Relaxed surfaces of Pd6Ge2Bi (P-62m)

Miller indices refer to the conventional cell with roughly a = 7.0 Å, c = 6.9 Å. A slab's termination, or an adsorbate's site, needn't be the most stable one. Unless it was free, the lattice is the bulk crystal's, which may come from another functional.

A (11-22) slab (6 Bi, 12 Ge and 36 Pd atoms), relaxed in RPBE with the first 18 atoms held:
54
Lattice="9.9554 0 0 0 12.4463 0 0 0 20.7852" pbc="T T F"
Bi 2.593 2.074 9.717
Ge 7.571 4.149 9.717
Ge 7.571 8.298 9.717
Bi 2.593 10.372 9.717
Pd 9.622 2.334 9.908
Pd 9.622 10.112 9.908
Pd 4.873 3.889 10.146
Pd 4.873 8.558 10.146
Pd 9.297 6.223 10.22
Pd 1.963 4.711 10.321
Pd 1.963 7.735 10.321
Pd 6.828 1.783 10.429
Pd 6.828 10.663 10.429
Pd 4.547 0 10.458
Pd 6.464 6.223 10.778
Ge 8.659 0 10.851
Pd 1.26 0 10.995
Ge 3.89 6.223 11.068
Bi 5.281 4.122 7.18
Bi 5.281 8.324 7.18
Ge 0.349 2.126 7.405
Ge 0.349 10.32 7.405
Pd 2.332 3.863 7.534
Pd 2.332 8.583 7.534
Pd 1.934 0 7.672
Pd 7.528 2.378 7.753
Pd 7.528 10.068 7.753
Pd 4.682 1.531 8.002
Pd 9.527 4.472 8.039
Pd 9.527 7.974 8.039
Pd 4.682 10.915 8.002
Pd 7.118 6.223 8.061
Ge 1.378 6.223 8.188
Pd 9.145 0 8.296
Ge 6.595 0 8.357
Pd 3.931 6.223 8.528
Pd 7.121 3.873 12.319
Pd 7.121 8.573 12.319
Ge 5.136 2.119 12.369
Bi 0.164 4.068 12.45
Bi 0.164 8.378 12.45
Ge 5.136 10.327 12.369
Pd 2.421 2.279 12.548
Pd 2.421 10.167 12.548
Pd 6.754 0 12.633
Pd 9.361 1.432 12.81
Pd 1.935 6.223 12.774
Pd 9.361 11.015 12.81
Pd 4.304 4.527 12.886
Pd 4.304 7.919 12.886
Pd 8.579 6.223 13.113
Pd 3.934 0 13.15
Ge 6.138 6.223 13.326
Ge 1.437 0 13.503

A (11-22) slab (6 Bi, 12 Ge and 36 Pd atoms), relaxed in RPBE with the first 32 atoms held:
54
Lattice="9.9554 0 0 0 12.4463 0 0 0 20.7852" pbc="T T F"
Bi 5.281 4.122 5.93
Bi 5.281 8.324 5.93
Ge 0.349 2.126 6.155
Ge 0.349 10.32 6.155
Pd 2.332 3.863 6.284
Pd 2.332 8.583 6.284
Pd 1.934 0 6.422
Pd 7.528 2.378 6.503
Pd 7.528 10.068 6.503
Pd 4.682 1.531 6.752
Pd 9.527 4.472 6.789
Pd 7.118 6.223 6.811
Pd 9.527 7.974 6.789
Pd 4.682 10.915 6.752
Ge 1.378 6.223 6.938
Pd 9.145 0 7.046
Ge 6.595 0 7.107
Pd 3.931 6.223 7.278
Bi 2.593 2.074 8.467
Ge 7.571 4.149 8.467
Ge 7.571 8.298 8.467
Bi 2.593 10.372 8.467
Pd 9.622 2.334 8.658
Pd 9.622 10.112 8.658
Pd 4.873 3.889 8.896
Pd 4.873 8.558 8.896
Pd 9.297 6.223 8.97
Pd 1.963 4.711 9.071
Pd 1.963 7.735 9.071
Pd 4.547 0 9.208
Pd 6.828 1.783 9.179
Pd 6.828 10.663 9.179
Ge 8.609 0 9.579
Pd 6.451 6.223 9.551
Pd 1.197 0 9.656
Ge 3.889 6.223 9.824
Ge 5.131 2.116 11.12
Pd 7.116 3.869 11.072
Pd 7.116 8.578 11.072
Ge 5.131 10.33 11.12
Bi 0.157 4.075 11.208
Bi 0.157 8.371 11.208
Pd 2.401 2.265 11.274
Pd 2.401 10.181 11.274
Pd 6.74 0 11.387
Pd 9.341 1.433 11.532
Pd 1.934 6.223 11.524
Pd 9.341 11.014 11.532
Pd 4.292 4.514 11.634
Pd 4.292 7.933 11.634
Pd 3.927 0 11.903
Pd 8.563 6.223 11.872
Ge 6.119 6.223 12.087
Ge 1.42 0 12.186

A (11-22) slab (6 Bi, 12 Ge and 36 Pd atoms), relaxed in RPBE with the first 25 atoms held:
54
Lattice="9.9554 0 0 0 12.4463 0 0 0 20.7852" pbc="T T F"
Ge 1.437 0 6.032
Ge 6.138 6.223 6.209
Pd 3.934 0 6.385
Pd 8.579 6.223 6.422
Pd 4.304 4.527 6.65
Pd 4.304 7.919 6.65
Pd 9.361 1.432 6.725
Pd 9.361 11.015 6.725
Pd 1.935 6.223 6.761
Pd 6.754 0 6.902
Pd 2.421 2.279 6.987
Pd 2.421 10.167 6.987
Bi 0.164 4.068 7.085
Bi 0.164 8.378 7.085
Ge 5.136 2.119 7.166
Pd 7.121 3.873 7.216
Pd 7.121 8.573 7.216
Ge 5.136 10.327 7.166
Pd 1.26 0 8.54
Ge 3.89 6.223 8.467
Ge 8.659 0 8.684
Pd 6.464 6.223 8.757
Pd 4.547 0 9.077
Pd 6.828 1.783 9.106
Pd 6.828 10.663 9.106
Pd 9.298 6.223 9.18
Pd 1.926 4.736 9.255
Pd 1.926 7.71 9.255
Pd 9.656 2.395 9.452
Pd 4.945 3.916 9.485
Pd 4.945 8.53 9.485
Pd 9.656 10.052 9.452
Bi 2.688 2.059 9.81
Ge 7.628 4.174 9.822
Ge 7.628 8.273 9.822
Bi 2.688 10.387 9.81
Pd 4.006 6.223 11.028
Pd 9.247 0 11.14
Ge 6.697 0 11.195
Pd 9.641 4.498 11.399
Ge 1.501 6.223 11.423
Pd 9.641 7.948 11.399
Pd 4.803 1.549 11.514
Pd 7.199 6.223 11.469
Pd 4.803 10.897 11.514
Pd 2.009 0 11.818
Pd 7.655 2.385 11.753
Pd 7.655 10.062 11.753
Ge 0.402 2.147 12.031
Pd 2.43 3.839 11.997
Pd 2.43 8.607 11.997
Ge 0.402 10.299 12.031
Bi 5.38 4.125 12.398
Bi 5.38 8.321 12.398

A (11-22) slab with H added as an adsorbate (6 Bi, 12 Ge, 1 H and 36 Pd atoms), relaxed in RPBE with the first 25 atoms held:
55
Lattice="9.9554 0 0 0 12.4463 0 0 0 20.7852" pbc="T T F"
Ge 1.437 0 6.032
Ge 6.138 6.223 6.209
Pd 3.934 0 6.385
Pd 8.579 6.223 6.422
Pd 4.304 4.527 6.65
Pd 4.304 7.919 6.65
Pd 9.361 1.432 6.725
Pd 9.361 11.015 6.725
Pd 1.935 6.223 6.761
Pd 6.754 0 6.902
Pd 2.421 2.279 6.987
Pd 2.421 10.167 6.987
Bi 0.164 4.068 7.085
Bi 0.164 8.378 7.085
Ge 5.136 2.119 7.166
Pd 7.121 3.873 7.216
Pd 7.121 8.573 7.216
Ge 5.136 10.327 7.166
Pd 1.26 0 8.54
Ge 3.89 6.223 8.467
Ge 8.659 0 8.684
Pd 6.464 6.223 8.757
Pd 4.547 0 9.077
Pd 6.828 1.783 9.106
Pd 6.828 10.663 9.106
Pd 9.295 6.215 9.175
Pd 1.921 4.736 9.259
Pd 1.916 7.707 9.26
Pd 9.651 2.393 9.447
Pd 9.651 10.048 9.446
Pd 4.941 3.897 9.495
Pd 4.941 8.547 9.498
Bi 2.681 2.074 9.804
Ge 7.625 4.177 9.821
Ge 7.627 8.268 9.817
Bi 2.681 10.37 9.803
Pd 4 6.22 11.027
Pd 9.308 12.443 11.145
Ge 6.712 12.443 11.154
Pd 9.623 4.5 11.402
Ge 1.493 6.22 11.43
Pd 9.621 7.938 11.399
Pd 7.186 6.224 11.471
Pd 4.748 1.484 11.62
Pd 4.747 10.959 11.62
Pd 7.634 2.37 11.74
Pd 7.632 10.067 11.738
Pd 2.065 12.443 11.89
Ge 0.385 2.157 12.032
Pd 2.412 3.842 12.009
Pd 2.411 8.599 12.009
Ge 0.385 10.281 12.03
H 3.843 12.444 12.321
Bi 5.373 4.114 12.393
Bi 5.372 8.328 12.393

A (11-22) slab with H added as an adsorbate (6 Bi, 12 Ge, 1 H and 36 Pd atoms), relaxed in RPBE with the first 32 atoms held:
55
Lattice="9.9554 0 0 0 12.4463 0 0 0 20.7852" pbc="T T F"
Bi 5.281 4.122 5.93
Bi 5.281 8.324 5.93
Ge 0.349 2.126 6.155
Ge 0.349 10.32 6.155
Pd 2.332 3.863 6.284
Pd 2.332 8.583 6.284
Pd 1.934 0 6.422
Pd 7.528 2.378 6.503
Pd 7.528 10.068 6.503
Pd 4.682 1.531 6.752
Pd 9.527 4.472 6.789
Pd 7.118 6.223 6.811
Pd 9.527 7.974 6.789
Pd 4.682 10.915 6.752
Ge 1.378 6.223 6.938
Pd 9.145 0 7.046
Ge 6.595 0 7.107
Pd 3.931 6.223 7.278
Bi 2.593 2.074 8.467
Ge 7.571 4.149 8.467
Ge 7.571 8.298 8.467
Bi 2.593 10.372 8.467
Pd 9.622 2.334 8.658
Pd 9.622 10.112 8.658
Pd 4.873 3.889 8.896
Pd 4.873 8.558 8.896
Pd 9.297 6.223 8.97
Pd 1.963 4.711 9.071
Pd 1.963 7.735 9.071
Pd 4.547 0 9.208
Pd 6.828 1.783 9.179
Pd 6.828 10.663 9.179
Pd 1.2 0 9.65
Ge 8.625 0 9.569
Pd 6.45 6.224 9.554
Ge 3.887 6.223 9.82
Ge 5.156 2.137 11.122
Pd 7.137 3.877 11.066
Pd 7.137 8.572 11.067
Ge 5.155 10.31 11.122
Bi 0.168 4.05 11.207
Bi 0.168 8.397 11.204
Pd 2.432 2.26 11.278
Pd 2.431 10.189 11.279
Pd 6.816 0 11.424
Pd 1.93 6.223 11.517
Pd 9.38 1.4 11.627
Pd 4.311 4.535 11.638
Pd 4.309 7.913 11.636
Pd 9.379 11.046 11.624
Pd 4.017 0.001 11.911
Pd 8.6 6.224 11.869
Ge 6.156 6.225 12.092
Ge 1.531 0.001 12.166
H 8.342 0.004 12.423
